Relaxed structures: MgSnP2O8

Biaxial strain was applied to MgSnP2O8 in the (100) plane. Positive strain is tensile. Indices refer to the conventional cell of the ordered crystal (C2/m). The atoms and the rest of the lattice relaxed, so that the only stress is the imposed one.

MgSnP2O8 (C2/m), -0.5% biaxial strain in the (100) plane, relaxed in r2SCAN:
{"group": "C2/m", "cell": {"a": 7.942, "b": 5.239, "c": 6.525, "beta": 91.16}, "sites": [["Mg", "2a", 0, 0, 0], ["O", "4i", 0.243, 0, 0.0631], ["O", "4i", 0.2495, 0, 0.4538], ["O", "8j", 0.0348, 0.2583, 0.7395], ["P", "4i", 0.1518, 0.5, 0.7464], ["Sn", "2c", 0, 0, 0.5]]}

MgSnP2O8 (C2/m), -0.5% biaxial strain in the (100) plane, relaxed in PBEsol:
{"group": "C2/m", "cell": {"a": 7.961, "b": 5.241, "c": 6.561, "beta": 91.13}, "sites": [["Mg", "2a", 0, 0, 0], ["O", "4i", 0.2425, 0, 0.0639], ["O", "4i", 0.2497, 0.5, 0.544], ["O", "8j", 0.0345, 0.2574, 0.7399], ["P", "4i", 0.1524, 0.5, 0.7455], ["Sn", "2c", 0, 0, 0.5]]}

MgSnP2O8 (C2/m), -1% biaxial strain in the (100) plane, relaxed in r2SCAN:
{"group": "C2/m", "cell": {"a": 7.967, "b": 5.213, "c": 6.492, "beta": 91.05}, "sites": [["Mg", "2a", 0, 0, 0], ["O", "4i", 0.2426, 0, 0.0617], ["O", "4i", 0.249, 0, 0.4539], ["O", "8j", 0.035, 0.2582, 0.7405], ["P", "4i", 0.1525, 0.5, 0.7473], ["Sn", "2c", 0, 0, 0.5]]}

MgSnP2O8 (C2/m), -1% biaxial strain in the (100) plane, relaxed in PBEsol:
{"group": "C2/m", "cell": {"a": 7.987, "b": 5.215, "c": 6.528, "beta": 91.02}, "sites": [["Mg", "2a", 0, 0, 0], ["O", "4i", 0.2422, 0, 0.0625], ["O", "4i", 0.2498, 0, 0.4561], ["O", "8j", 0.0347, 0.2574, 0.7409], ["P", "4i", 0.153, 0.5, 0.7463], ["Sn", "2c", 0, 0, 0.5]]}

MgSnP2O8 (C2/m), -1.5% biaxial strain in the (100) plane, relaxed in r2SCAN:
{"group": "C2/m", "cell": {"a": 7.994, "b": 5.186, "c": 6.459, "beta": 90.94}, "sites": [["Mg", "2a", 0, 0, 0], ["O", "4i", 0.2423, 0, 0.0604], ["O", "4i", 0.2485, 0, 0.454], ["O", "8j", 0.0352, 0.2581, 0.7414], ["P", "4i", 0.1531, 0.5, 0.7481], ["Sn", "2c", 0, 0, 0.5]]}

MgSnP2O8 (C2/m), -1.5% biaxial strain in the (100) plane, relaxed in PBEsol:
{"group": "C2/m", "cell": {"a": 8.014, "b": 5.189, "c": 6.495, "beta": 90.91}, "sites": [["Mg", "2a", 0, 0, 0], ["O", "4i", 0.2418, 0, 0.0612], ["O", "4i", 0.2493, 0, 0.4562], ["O", "8j", 0.0349, 0.2574, 0.7418], ["P", "4i", 0.1537, 0.5, 0.7471], ["Sn", "2c", 0, 0, 0.5]]}

MgSnP2O8 (C2/m), -1.5% biaxial strain in the (100) plane, other dimensions held, relaxed in r2SCAN:
{"group": "C2/m", "cell": {"a": 7.917, "b": 5.186, "c": 6.459, "beta": 91.25}, "sites": [["Mg", "2a", 0, 0, 0], ["O", "4i", 0.2438, 0, 0.0589], ["O", "4i", 0.2494, 0.5, 0.5462], ["O", "8j", 0.033, 0.2577, 0.7415], ["P", "4i", 0.1513, 0.5, 0.7485], ["Sn", "2c", 0, 0, 0.5]]}

MgSnP2O8 (C2/m), -1.5% biaxial strain in the (100) plane, other dimensions held, relaxed in PBEsol:
{"group": "C2/m", "cell": {"a": 7.935, "b": 5.189, "c": 6.495, "beta": 91.22}, "sites": [["Mg", "2a", 0, 0, 0], ["O", "4i", 0.2435, 0, 0.0596], ["O", "4i", 0.2485, 0.5, 0.544], ["O", "8j", 0.0326, 0.2569, 0.7419], ["P", "4i", 0.1518, 0.5, 0.7475], ["Sn", "2c", 0, 0, 0.5]]}
